Relaxed point defects in Pb5Zr3Ti2O15 (Cm)

Each is one defect in a periodic cell, named by the atoms that it adds and removes. Nearby atoms may have rearranged, and its site needn't be the most stable one. Unless it was free, the lattice is the bulk crystal's, which may come from another functional.

N in place of one O atom (NO59Pb20Ti8Zr12, charge -1), loosely relaxed in r2SCAN:
100
Lattice="6.7094 2.8896 6.9401 8.6431 -8.6689 0.0107 10.5767 2.8896 -6.9188" pbc="T T T"
O 15.244 -2.893 -6.055
Pb 15.061 0.025 -5.638
O 17.819 -4.458 -5.401
O 9.323 1.418 -5.301
Ti 13.415 -2.887 -5.112
O 11.575 2.904 -4.703
Pb 11.34 -0.004 -4.161
O 13.909 -4.347 -4.052
Pb 20.045 -2.845 -4.142
O 13.86 -1.423 -4.064
O 13.902 1.452 -4.031
Zr 18.229 -5.769 -3.753
O 16.234 -5.809 -3.395
O 16.214 -0.071 -3.389
Pb 16.346 -2.874 -2.747
Pb 7.733 0.013 -2.735
Pb 16.21 2.99 -2.695
O 10.122 -4.425 -2.537
O 18.743 -4.237 -2.524
O 18.774 -1.51 -2.515
O 10.113 -1.384 -2.525
O 10.101 1.35 -2.514
Zr 14.345 -5.786 -2.394
Zr 14.323 -0.009 -2.392
O 12.376 -5.785 -1.877
O 20.997 -2.897 -1.885
O 12.365 -0.025 -1.846
Pb 12.211 -2.872 -1.396
Pb 3.571 -0.025 -1.382
Pb 20.862 0.011 -1.389
Pb 12.338 3.002 -1.366
O 14.975 -4.293 -1.217
O 14.938 -1.545 -1.247
O 6.33 -1.376 -1.227
O 6.325 1.382 -1.225
O 14.963 1.425 -1.157
N 14.974 4.268 -1.191
Ti 10.524 -5.799 -0.953
Ti 19.169 -2.877 -0.943
Ti 10.541 0.034 -0.942
O 8.675 -5.783 -0.578
O 17.323 -2.889 -0.563
O 8.679 0.002 -0.564
O 17.346 2.818 -0.538
Pb 8.667 -2.887 -0.006
Pb 17.28 0.052 -0.003
Pb 8.665 2.885 -0.014
Pb 17.155 5.698 -0.044
O 11.024 -4.324 0.142
O 11.06 -7.234 0.164
O 19.711 -4.339 0.163
O 2.395 -1.452 0.171
O 11.032 -1.466 0.167
O 19.705 -1.437 0.168
O 11.029 1.449 0.186
O 19.694 1.413 0.182
Zr 6.648 -5.773 0.373
Zr 15.282 -2.891 0.376
Zr 6.634 0.001 0.38
Zr 15.261 2.894 0.395
O 4.652 -0.019 0.845
O 13.293 -2.897 0.857
O 13.289 2.826 0.909
Pb 13.126 -5.744 1.273
Pb 21.824 -2.839 1.305
Pb 13.147 0.025 1.288
O 15.972 -4.376 1.57
O 7.357 -4.322 1.59
O 7.31 -1.507 1.56
O 15.935 -1.399 1.567
O 16.041 1.384 1.582
O 7.33 1.493 1.56
Ti 11.48 -2.864 1.81
Ti 2.814 0.011 1.805
Ti 11.479 2.892 1.835
O 9.637 -2.883 2.199
O 18.294 -0.05 2.22
O 9.635 2.904 2.203
O 11.925 -4.345 2.832
Pb 18.102 -2.883 2.791
Pb 9.452 -0.001 2.802
O 11.953 -7.196 2.853
O 20.592 -4.321 2.888
O 11.944 -1.422 2.886
O 11.918 1.424 2.889
Zr 16.273 -5.78 3.15
Zr 7.611 -2.872 3.152
Zr 16.27 -0.012 3.154
O 14.288 -5.735 3.502
O 14.281 0.025 3.518
Pb 14.409 -2.901 4.187
O 16.823 -4.258 4.412
O 8.264 -1.403 4.423
O 8.171 1.366 4.418
Zr 12.414 -5.781 4.549
Zr 12.416 0.012 4.547
O 10.453 0.023 5.077
O 13.026 -4.224 5.678
O 13.04 -1.485 5.724
Ti 8.585 -0.014 5.979

N in place of one O atom (NO59Pb20Ti8Zr12, charge +1), loosely relaxed in r2SCAN:
100
Lattice="6.7094 2.8896 6.9401 8.6431 -8.6689 0.0107 10.5767 2.8896 -6.9188" pbc="T T T"
O 15.165 -2.804 -6.05
Pb 14.798 -0.005 -5.799
O 17.858 -4.344 -5.381
O 9.213 1.496 -5.361
Ti 13.374 -2.949 -5.101
O 11.543 2.912 -4.71
Pb 19.94 -2.83 -4.252
Pb 11.346 0.018 -4.154
O 13.911 -4.351 -4.066
O 13.778 -1.435 -4.07
O 13.852 1.39 -4.07
Zr 18.218 -5.728 -3.78
O 16.227 -5.842 -3.429
O 16.217 -0.122 -3.332
Pb 16.272 -2.789 -2.772
Pb 7.827 0.01 -2.745
O 18.738 -4.213 -2.506
O 18.81 -1.453 -2.537
O 10.056 -1.382 -2.493
O 10.089 1.388 -2.526
Zr 14.419 -5.784 -2.416
Zr 14.321 0.051 -2.441
O 9.797 -4.463 -2.345
O 12.43 -5.688 -1.931
O 12.327 -0.025 -1.876
O 21.039 -2.843 -1.738
Pb 20.694 0.103 -1.514
Pb 12.429 -2.684 -1.397
Pb 3.418 0.02 -1.446
Pb 12.235 3.046 -1.389
O 14.801 -1.532 -1.259
Ti 10.72 -5.596 -1.16
O 14.972 -4.259 -1.243
O 6.386 -1.42 -1.166
O 6.348 1.406 -1.197
O 14.84 1.559 -1.232
O 14.906 4.323 -1.171
Ti 19.168 -2.819 -0.978
Ti 10.575 0.051 -0.918
O 17.271 -2.719 -0.591
O 17.247 2.898 -0.599
O 8.703 0.026 -0.539
Pb 25.766 -2.942 -0.057
Pb 8.671 -2.701 -0.087
Pb 17.335 -0.071 -0.016
Pb 8.707 2.752 -0.022
O 11.122 -4.233 0.139
O 2.394 -1.518 0.146
O 9.749 -6.6 0.155
O 19.611 -4.228 0.178
O 11.055 -1.387 0.198
O 19.583 -1.338 0.171
O 19.595 1.448 0.16
O 11.007 1.551 0.188
N 11.092 -7.186 0.271
Zr 6.468 -5.755 0.392
Zr 15.344 -2.929 0.365
Zr 6.567 0.026 0.377
Zr 15.283 2.852 0.399
O 13.339 -2.792 0.848
O 4.614 0.107 0.91
O 13.266 3.004 0.887
Pb 13.02 -5.846 1.189
Pb 21.837 -3.049 1.268
Pb 13.387 -0.187 1.312
O 7.481 -4.377 1.523
O 15.989 -4.358 1.618
O 7.342 -1.465 1.561
O 15.811 -1.344 1.556
O 7.394 1.456 1.588
O 15.902 1.426 1.658
Ti 11.469 -2.909 1.772
Ti 11.523 2.768 1.84
Ti 2.789 0.068 1.858
O 9.684 -2.837 2.218
O 18.22 -0.068 2.246
O 9.662 2.942 2.202
Pb 18.288 -3.213 2.562
Pb 9.414 -0.034 2.756
O 11.99 -4.361 2.867
O 20.531 -4.302 2.872
O 12.089 -1.532 2.936
O 11.952 1.406 2.942
O 3.321 1.394 3.046
Zr 7.558 -2.887 3.077
Zr 16.23 -5.777 3.163
Zr 16.313 -0.03 3.183
O 14.293 -0.048 3.523
O 14.308 -5.904 3.632
Pb 14.188 -2.751 3.908
Pb 5.557 0.139 4.112
O 16.958 -4.3 4.41
O 8.224 -1.414 4.38
O 8.257 1.358 4.4
Zr 12.384 -5.702 4.559
Zr 12.421 0.023 4.57
O 10.492 -0.114 5.117
O 13.226 -4.236 5.726
O 13.248 -1.518 5.704
Ti 8.49 0.004 5.924

N in place of one O atom (NO59Pb20Ti8Zr12, charge +3, atomic moments summing to 1.5 μB), loosely relaxed in r2SCAN:
100
Lattice="6.7094 2.8896 6.9401 8.6431 -8.6689 0.0107 10.5767 2.8896 -6.9188" pbc="T T T"
O 15.265 -2.927 -6.043
O 17.813 -4.409 -5.278
O 9.386 1.404 -5.344
Ti 13.487 -2.838 -5.09
O 11.649 3.02 -4.781
Pb 11.338 -0.069 -4.236
Pb 20.102 -3.154 -4.11
O 13.918 -4.374 -4.022
O 13.927 -1.483 -3.975
O 13.931 1.419 -3.927
Zr 18.164 -5.84 -3.799
O 16.221 -5.932 -3.33
O 16.289 -0.112 -3.346
Pb 7.464 0.135 -2.868
O 10.164 -4.451 -2.703
Pb 16.364 -2.854 -2.742
O 18.816 -4.426 -2.453
O 18.718 -1.629 -2.458
O 10.236 -1.457 -2.549
O 10.195 1.29 -2.527
Zr 14.22 -5.734 -2.362
Zr 14.4 0.01 -2.374
O 21.019 -3.011 -1.836
O 12.323 -5.842 -1.653
O 12.461 -0.156 -1.747
Ti 10.415 -5.784 -1.507
Pb 12.257 -2.559 -1.55
Pb 3.789 -0.206 -1.522
Pb 12.117 2.867 -1.432
Pb 21.147 -0.073 -1.336
O 6.243 1.346 -1.278
O 14.976 -1.591 -1.248
O 6.056 -1.347 -1.179
O 15.044 4.287 -1.16
O 14.993 -4.358 -1.127
O 15.088 1.41 -1.111
Ti 19.201 -2.894 -0.979
Ti 10.426 -0.004 -1.01
O 8.644 -5.779 -0.686
O 8.591 -0.098 -0.579
O 17.359 -3.018 -0.486
O 17.389 2.916 -0.507
Pb 17.255 -5.533 -0.124
Pb 17.328 0.135 -0.078
Pb 17.372 5.475 -0.093
Pb 8.649 -2.711 -0.01
O 10.935 -1.531 0.132
O 19.648 -4.471 0.207
O 19.73 -1.59 0.241
O 2.374 -1.332 0.171
O 11.045 1.333 0.153
O 19.716 1.426 0.223
Zr 6.822 -5.843 0.325
O 10.898 -4.308 0.328
Zr 15.175 -2.869 0.388
Zr 6.629 0.005 0.361
Zr 15.232 2.879 0.367
N 10.939 -5.551 0.583
O 4.529 0.215 0.776
O 13.23 -2.842 0.932
O 13.3 2.795 0.933
Pb 12.964 0.176 1.126
Pb 13.436 -5.957 1.297
Pb 4.955 -3.13 1.296
Pb 21.847 -2.761 1.312
O 16.031 -1.401 1.53
O 7.174 -4.263 1.552
O 15.99 -4.304 1.614
O 7.179 -1.497 1.598
O 16.087 1.448 1.587
O 7.032 1.543 1.594
Ti 11.427 2.969 1.817
Ti 11.492 -2.807 1.9
Ti 2.922 -0.164 1.881
O 9.585 -2.841 2.181
Pb 18.131 -2.599 2.19
O 18.339 -0.082 2.183
O 9.585 2.787 2.184
O 11.961 -7.182 2.848
Pb 9.514 0.062 2.773
O 20.558 -4.342 2.938
O 11.857 -1.341 2.92
O 11.885 1.45 2.893
O 11.916 -4.2 3.007
Zr 16.315 -5.791 3.106
Zr 16.181 0.038 3.082
Zr 7.747 -2.956 3.201
O 14.301 -5.6 3.587
O 14.29 0.056 3.644
Pb 14.115 -3.07 4.018
Pb 6.02 -0.072 4.165
O 8.08 1.335 4.368
Zr 12.418 -5.889 4.516
O 8.131 -1.394 4.464
Zr 12.429 -0.015 4.523
O 16.854 -4.428 4.55
O 10.378 0.105 5.028
O 12.858 -4.264 5.699
O 12.804 -1.55 5.737
Ti 8.687 -0.052 6.031

N in place of one O atom (NO59Pb20Ti8Zr12, atomic moments summing to 0.7 μB), loosely relaxed in r2SCAN:
100
Lattice="6.7094 2.8896 6.9401 8.6431 -8.6689 0.0107 10.5767 2.8896 -6.9188" pbc="T T T"
O 15.227 -2.925 -6.062
Pb 15.023 0.064 -5.677
O 17.896 -4.397 -5.384
O 9.279 1.471 -5.35
Ti 13.413 -2.884 -5.109
O 11.581 2.92 -4.74
Pb 19.992 -2.843 -4.151
Pb 11.393 0.045 -4.156
O 13.864 -4.355 -4.052
O 13.887 -1.442 -4.053
O 13.857 1.374 -4.062
Zr 18.195 -5.761 -3.776
O 16.219 -5.759 -3.394
O 16.219 0.017 -3.379
Pb 16.296 -2.888 -2.752
Pb 7.708 -0.013 -2.751
Pb 16.293 2.899 -2.749
O 10.123 -4.406 -2.547
O 18.756 -4.227 -2.535
O 18.796 -1.483 -2.513
O 10.091 -1.348 -2.531
O 10.143 1.397 -2.529
Zr 14.332 -5.794 -2.395
Zr 14.334 0.01 -2.401
O 12.363 -0.021 -1.869
O 12.37 -5.808 -1.825
O 21.02 -2.877 -1.833
Pb 12.27 -2.833 -1.383
Pb 3.478 -0.086 -1.448
Pb 20.852 -0.048 -1.392
Pb 12.228 2.892 -1.385
O 14.926 -4.256 -1.24
O 14.94 -1.503 -1.219
O 6.346 -1.383 -1.245
O 6.326 1.393 -1.222
O 14.906 1.552 -1.248
O 14.992 4.309 -1.192
Ti 10.532 -5.709 -0.998
Ti 19.156 -2.9 -0.955
Ti 10.532 0.005 -0.952
O 17.302 -2.872 -0.59
O 8.68 0.016 -0.576
O 17.301 2.855 -0.579
O 8.716 -5.824 -0.55
Pb 8.653 -2.854 -0.016
Pb 17.308 -0.023 -0.002
Pb 8.69 2.845 -0.015
Pb 17.254 5.757 -0.002
O 11.045 -4.275 0.147
N 11.092 -7.244 0.225
O 19.659 -4.348 0.163
O 2.399 -1.525 0.157
O 11.034 -1.448 0.165
O 19.664 -1.448 0.174
O 19.662 1.384 0.16
O 11.024 1.472 0.156
Zr 6.628 -5.768 0.375
Zr 15.292 -2.9 0.379
Zr 6.616 0.005 0.361
Zr 15.278 2.89 0.388
O 13.302 -2.878 0.865
O 4.646 -0.035 0.877
O 13.289 2.895 0.862
Pb 13.068 -5.75 1.256
Pb 21.76 -2.865 1.29
Pb 13.209 -0.004 1.314
O 7.31 -1.505 1.534
O 15.927 1.375 1.549
O 15.998 -4.377 1.563
O 7.366 -4.325 1.593
O 15.969 -1.418 1.581
O 7.332 1.466 1.574
Ti 11.477 -2.873 1.816
Ti 2.849 0.037 1.837
Ti 11.49 2.88 1.828
O 9.644 -2.859 2.202
O 18.274 0.013 2.205
O 9.647 2.875 2.202
Pb 18.076 -2.911 2.756
Pb 9.462 0.008 2.778
O 11.916 -4.371 2.855
O 20.587 -4.319 2.885
O 11.967 -1.434 2.883
O 11.959 1.422 2.877
O 11.997 -7.256 2.965
Zr 16.248 -5.783 3.136
Zr 7.61 -2.875 3.134
Zr 16.286 0.016 3.148
O 14.293 0.008 3.516
O 14.288 -5.744 3.551
Pb 14.435 -2.914 4.184
O 16.823 -4.243 4.376
O 8.19 -1.349 4.38
O 8.221 1.406 4.425
Zr 12.404 -5.768 4.545
Zr 12.417 -0.013 4.546
O 10.454 -0.016 5.065
O 13.033 -4.247 5.699
O 13.09 -1.491 5.725
Ti 8.572 -0.051 5.964

N in place of one O atom (NO59Pb20Ti8Zr12, charge +2, atomic moments summing to 0.8 μB), loosely relaxed in r2SCAN:
100
Lattice="6.7094 2.8896 6.9401 8.6431 -8.6689 0.0107 10.5767 2.8896 -6.9188" pbc="T T T"
O 15.253 -2.92 -6.05
O 17.808 -4.42 -5.302
O 9.399 1.394 -5.335
Ti 13.491 -2.84 -5.093
O 11.657 3.037 -4.793
Pb 20.209 -3.127 -4.205
Pb 11.331 -0.08 -4.239
O 13.928 -4.375 -4.034
O 13.931 -1.483 -3.979
O 13.932 1.409 -3.931
Zr 18.184 -5.818 -3.797
O 16.284 -0.103 -3.35
O 16.239 -5.927 -3.342
Pb 7.473 0.119 -2.847
O 10.188 -4.398 -2.686
Pb 16.402 -2.855 -2.734
O 10.224 -1.438 -2.556
O 10.204 1.296 -2.53
Zr 14.259 -5.731 -2.37
O 18.802 -4.43 -2.433
O 18.706 -1.608 -2.44
Zr 14.391 -0.005 -2.367
O 12.353 -5.824 -1.752
O 21.021 -3.016 -1.836
O 12.458 -0.157 -1.744
Pb 12.221 -2.62 -1.549
Pb 3.787 -0.183 -1.528
Ti 10.441 -5.745 -1.396
Pb 12.112 2.88 -1.431
Pb 21.133 -0.066 -1.343
O 6.256 1.349 -1.271
O 15.009 -1.58 -1.237
O 6.056 -1.342 -1.197
O 15.009 -4.35 -1.124
O 15.086 1.417 -1.123
O 15.043 4.296 -1.136
Ti 19.202 -2.886 -0.989
Ti 10.423 -0.006 -1.022
O 8.572 -5.734 -0.715
O 8.591 -0.095 -0.588
O 17.362 -3.016 -0.49
O 17.385 2.924 -0.511
Pb 17.268 -5.533 -0.09
Pb 17.331 0.101 -0.06
Pb 17.367 5.478 -0.097
Pb 8.652 -2.758 -0.024
O 10.932 -1.544 0.122
O 19.657 -4.477 0.219
O 10.902 -4.313 0.235
O 19.741 -1.583 0.231
O 2.375 -1.328 0.173
O 11.034 1.327 0.156
O 19.712 1.43 0.211
Zr 6.79 -5.84 0.332
Zr 15.189 -2.874 0.391
Zr 6.631 0.031 0.377
Zr 15.237 2.868 0.376
N 10.971 -5.636 0.527
O 4.525 0.223 0.781
O 13.238 -2.867 0.912
O 13.304 2.788 0.931
Pb 12.933 0.132 1.123
Pb 13.311 -5.9 1.304
Pb 4.959 -3.109 1.295
Pb 21.841 -2.777 1.303
O 16.028 -1.395 1.534
O 7.157 -4.261 1.553
O 16.015 -4.285 1.639
O 7.162 -1.5 1.593
O 16.097 1.443 1.588
O 7.112 1.518 1.625
Ti 11.434 2.97 1.817
Ti 11.474 -2.862 1.853
Ti 2.928 -0.175 1.877
O 9.569 -2.88 2.167
O 18.343 -0.08 2.183
O 9.601 2.808 2.224
Pb 18.121 -2.596 2.322
Pb 9.481 0.09 2.76
O 11.964 -7.204 2.88
O 20.591 -4.351 2.935
O 11.851 -1.386 2.9
O 11.884 1.433 2.88
O 11.895 -4.268 2.955
Zr 16.301 -5.754 3.142
Zr 16.174 0.025 3.097
Zr 7.74 -2.953 3.199
O 14.298 -5.593 3.615
O 14.279 0.036 3.649
Pb 14.148 -3.034 4.056
Pb 6.011 -0.072 4.166
O 8.123 -1.382 4.45
O 8.08 1.346 4.382
Zr 12.421 -5.888 4.535
Zr 12.403 -0.014 4.507
O 16.843 -4.412 4.612
O 10.365 0.115 5.019
O 12.825 -4.245 5.689
O 12.766 -1.538 5.74
Ti 8.679 -0.042 6.027

Bi in place of one Zr atom (BiO60Pb20Ti8Zr11, charge +1), loosely relaxed in r2SCAN:
100
Lattice="6.7094 2.8896 6.9401 8.6431 -8.6689 0.0107 10.5767 2.8896 -6.9188" pbc="T T T"
O 15.225 -2.893 -6.048
Pb 15.111 0.015 -5.622
O 9.241 1.487 -5.351
O 17.899 -4.376 -5.34
Ti 13.456 -2.888 -5.103
O 11.574 2.871 -4.711
Pb 11.423 0.072 -4.155
Pb 20.021 -2.888 -4.131
O 13.881 -1.428 -4.052
O 13.883 -4.344 -4.043
O 13.873 1.421 -4.046
Zr 18.203 -5.775 -3.759
O 16.216 -5.781 -3.385
O 16.22 0.006 -3.392
Pb 16.355 -2.884 -2.74
Pb 7.698 0.013 -2.745
Pb 16.353 2.876 -2.737
O 10.123 -4.426 -2.585
O 10.115 -1.355 -2.576
O 18.757 -4.254 -2.504
O 18.758 -1.52 -2.508
O 10.127 1.371 -2.51
Zr 14.333 -5.78 -2.376
Zr 14.338 -0.001 -2.375
O 12.361 -5.79 -1.857
O 12.361 0.002 -1.86
O 21.011 -2.903 -1.845
Pb 12.244 -2.885 -1.359
Pb 3.599 -0.03 -1.389
Pb 20.889 -0.003 -1.376
Pb 12.234 2.931 -1.386
O 14.949 -4.275 -1.199
O 14.943 -1.522 -1.225
O 6.31 -1.379 -1.229
O 6.315 1.382 -1.223
O 14.957 1.512 -1.22
O 14.942 4.267 -1.204
Ti 10.54 -5.818 -0.919
Ti 19.171 -2.893 -0.932
Ti 10.534 0.044 -0.926
O 8.677 -5.787 -0.573
O 17.312 -2.879 -0.555
O 8.677 0.006 -0.576
O 17.314 2.887 -0.554
Pb 17.396 0 -0.08
Pb 8.673 -2.888 0.002
Pb 8.658 2.894 0.005
O 11.025 -7.24 0.187
O 11.026 -4.325 0.155
O 19.669 -4.347 0.182
O 2.384 -1.435 0.16
O 11.033 -1.447 0.158
O 19.664 -1.419 0.166
O 19.665 1.416 0.164
O 11.025 1.458 0.188
Zr 6.652 -5.779 0.375
Zr 15.283 -2.903 0.374
Zr 6.645 0.001 0.377
Zr 15.277 2.901 0.375
O 13.293 -2.893 0.864
O 4.653 -0.008 0.867
O 13.291 2.897 0.873
Pb 13.181 -5.776 1.317
Pb 21.826 -2.895 1.323
Pb 13.128 -0.009 1.273
O 15.957 -4.372 1.595
O 7.32 -4.288 1.567
O 7.329 -1.488 1.568
O 15.943 -1.384 1.563
O 15.95 1.393 1.569
O 7.323 1.489 1.578
Ti 11.488 -2.892 1.834
Ti 2.848 0.002 1.825
Ti 11.491 2.889 1.837
O 9.643 -2.893 2.207
O 18.27 0.005 2.176
O 9.642 2.913 2.219
Pb 18.126 -2.969 2.786
Pb 9.443 -0.002 2.785
O 11.953 -7.212 2.889
O 11.953 -4.35 2.886
O 20.588 -4.314 2.901
O 11.949 -1.428 2.879
O 11.946 1.426 2.882
Zr 7.633 -2.89 3.148
Bi 16.305 0.001 3.09
Zr 16.274 -5.787 3.175
O 14.287 -5.775 3.547
O 14.279 0.006 3.509
Pb 14.408 -2.915 4.196
O 16.836 -4.261 4.431
O 8.181 -1.37 4.412
O 8.193 1.36 4.413
Zr 12.401 -5.78 4.547
Zr 12.399 -0.004 4.55
O 10.446 0.002 5.079
O 13.015 -4.271 5.716
O 13.024 -1.513 5.71
Ti 8.593 0 5.986
Pb 6.73 2.879 6.933

Bi in place of one Zr atom (BiO60Pb20Ti8Zr11, charge -1), loosely relaxed in r2SCAN:
100
Lattice="6.7094 2.8896 6.9401 8.6431 -8.6689 0.0107 10.5767 2.8896 -6.9188" pbc="T T T"
O 15.252 -2.793 -6.074
Pb 14.932 0.045 -5.724
O 17.854 -4.375 -5.353
O 9.283 1.428 -5.231
Ti 13.453 -2.885 -5.148
O 11.582 2.926 -4.723
Pb 20.025 -2.835 -4.168
Pb 11.308 0.222 -4.191
O 13.82 -1.413 -4.066
O 13.985 -4.301 -4.035
O 13.824 1.419 -4.043
Zr 18.147 -5.703 -3.775
O 16.208 -0.021 -3.352
O 16.241 -5.79 -3.229
Pb 16.153 -2.939 -2.806
Pb 7.71 -0.077 -2.777
Pb 16.288 2.887 -2.729
O 9.941 -4.806 -2.461
O 18.71 -4.144 -2.55
O 18.854 -1.457 -2.513
O 9.978 -0.992 -2.472
Zr 14.327 -5.844 -2.413
Zr 14.293 0.018 -2.419
O 10.277 1.62 -2.447
O 21.022 -2.936 -1.911
O 12.361 -5.768 -1.834
O 12.364 0.056 -1.768
Pb 3.589 -0.012 -1.422
Pb 20.839 -0.023 -1.446
Pb 12.19 2.869 -1.43
Pb 12.437 -2.911 -1.346
O 14.751 -1.604 -1.301
O 14.844 -4.272 -1.208
O 6.393 -1.428 -1.191
O 6.149 1.324 -1.205
O 14.942 1.479 -1.186
O 14.962 4.263 -1.208
Ti 19.124 -2.885 -1.016
Ti 10.555 -5.783 -0.947
Ti 10.568 -0.017 -0.941
O 17.267 -2.804 -0.563
O 17.307 2.839 -0.598
O 8.691 -6.067 -0.504
O 8.661 0.221 -0.515
Pb 17.286 0.128 -0.063
Pb 8.778 2.655 -0.112
Pb 8.733 -8.504 -0.031
Pb 8.714 -2.883 0.023
O 19.691 -4.284 0.113
O 2.413 -1.527 0.142
O 19.831 -1.501 0.127
O 19.664 1.393 0.129
O 11.101 -7.347 0.214
O 10.978 -4.354 0.184
O 10.986 -1.469 0.165
O 10.98 1.58 0.219
Zr 6.629 -5.766 0.358
Zr 15.368 -2.934 0.381
Zr 6.629 -0.025 0.374
Zr 15.266 2.946 0.407
O 13.276 -2.936 0.793
O 4.678 -0.112 0.931
O 13.304 2.875 0.971
Pb 21.591 -2.914 1.157
Pb 13.262 -5.785 1.322
Pb 13.432 -0.077 1.271
O 15.616 -1.246 1.438
O 16.063 1.462 1.506
O 7.194 1.566 1.513
O 7.435 -4.315 1.562
O 7.406 -1.475 1.578
O 15.889 -4.215 1.81
Ti 11.528 -2.895 1.83
Ti 2.855 0.062 1.801
Ti 11.481 2.788 1.825
O 18.351 -0.181 1.987
O 9.694 -2.863 2.235
O 9.588 2.941 2.153
Pb 18.117 -3.108 2.794
Pb 9.54 -0.119 2.79
O 12.025 -7.227 2.898
O 11.991 -4.368 2.869
O 20.49 -4.269 2.855
O 12.048 -1.462 2.882
O 11.815 1.469 2.992
Zr 7.58 -2.903 3.138
Zr 7.659 2.803 3.137
Bi 16.39 0.001 3.199
O 14.204 0.269 3.441
O 14.318 -5.789 3.599
Pb 14.477 -2.984 4.176
O 8.224 -1.424 4.393
O 8.211 1.257 4.357
Zr 12.396 -5.776 4.55
O 17 -4.51 4.505
Zr 12.461 -0.027 4.544
O 10.489 -0.091 5.068
O 12.943 -4.276 5.745
O 13.227 -1.493 5.691
Ti 8.57 -0.03 5.927

Bi in place of one Zr atom (BiO60Pb20Ti8Zr11, atomic moments summing to 0.9 μB), loosely relaxed in r2SCAN:
100
Lattice="6.7094 2.8896 6.9401 8.6431 -8.6689 0.0107 10.5767 2.8896 -6.9188" pbc="T T T"
O 15.236 -2.807 -6.052
Pb 14.954 0.04 -5.708
O 17.9 -4.351 -5.35
O 9.277 1.452 -5.273
Ti 13.449 -2.888 -5.131
O 11.59 2.923 -4.729
Pb 20.013 -2.854 -4.166
Pb 11.319 0.202 -4.198
O 13.811 -1.419 -4.062
O 13.942 -4.306 -4.035
O 13.845 1.428 -4.038
Zr 18.146 -5.718 -3.779
O 16.201 -0.039 -3.363
O 16.228 -5.75 -3.261
Pb 16.179 -2.924 -2.788
Pb 7.716 -0.075 -2.776
Pb 16.281 2.904 -2.74
O 9.951 -4.669 -2.527
O 18.744 -4.181 -2.536
O 18.833 -1.472 -2.508
O 9.991 -1.101 -2.515
O 10.232 1.549 -2.482
Zr 14.334 -5.838 -2.407
Zr 14.299 0.019 -2.403
O 12.344 -5.742 -1.875
O 21.027 -2.91 -1.879
O 12.353 0.049 -1.794
Pb 12.448 -2.928 -1.355
Pb 3.606 -0.022 -1.407
Pb 20.817 -0.027 -1.443
Pb 12.174 2.879 -1.436
O 14.773 -1.586 -1.28
O 14.818 -4.261 -1.205
O 6.378 -1.421 -1.206
O 6.164 1.337 -1.201
O 14.945 1.485 -1.186
O 14.953 4.257 -1.207
Ti 19.123 -2.891 -1.005
Ti 10.577 -5.796 -0.92
Ti 10.576 -0.015 -0.929
O 17.263 -2.83 -0.571
O 17.306 2.836 -0.596
O 8.709 -5.986 -0.531
O 8.663 0.182 -0.549
Pb 17.332 0.162 -0.075
Pb 8.76 2.664 -0.088
Pb 8.704 -8.506 -0.03
Pb 8.707 -2.906 0.014
O 19.689 -4.291 0.128
O 19.778 -1.487 0.149
O 19.624 1.377 0.138
O 11.09 -7.3 0.189
O 10.996 -4.34 0.172
O 2.415 -1.516 0.152
O 10.988 -1.447 0.168
O 10.977 1.548 0.203
Zr 6.617 -5.766 0.356
Zr 15.368 -2.927 0.382
Zr 6.638 -0.033 0.372
Zr 15.255 2.94 0.4
O 13.28 -2.895 0.803
O 4.669 -0.096 0.895
O 13.293 2.89 0.948
Pb 21.599 -2.923 1.161
Pb 13.381 -0.126 1.272
Pb 13.323 -5.791 1.354
O 15.639 -1.27 1.507
O 7.227 1.535 1.532
O 16.071 1.459 1.533
O 7.427 -4.317 1.561
O 7.397 -1.485 1.575
O 15.862 -4.282 1.749
Ti 11.528 -2.913 1.832
Ti 2.859 0.047 1.815
Ti 11.49 2.795 1.834
O 18.296 -0.169 2.066
O 9.695 -2.871 2.235
O 9.6 2.924 2.162
Pb 18.137 -3.064 2.783
Pb 9.522 -0.133 2.783
O 12.022 -7.229 2.899
O 12.009 -4.367 2.875
O 20.499 -4.277 2.862
O 12.036 -1.45 2.875
O 11.857 1.457 2.978
Zr 7.577 -2.908 3.134
Zr 7.676 2.816 3.148
Bi 16.367 0.003 3.165
O 14.243 0.234 3.458
O 14.325 -5.82 3.597
Pb 14.502 -2.979 4.179
O 8.226 -1.425 4.394
O 8.229 1.283 4.387
O 16.937 -4.41 4.469
Zr 12.445 -0.036 4.549
Zr 12.396 -5.771 4.554
O 10.49 -0.086 5.091
O 13.207 -1.495 5.698
O 12.986 -4.292 5.759
Ti 8.571 -0.01 5.932
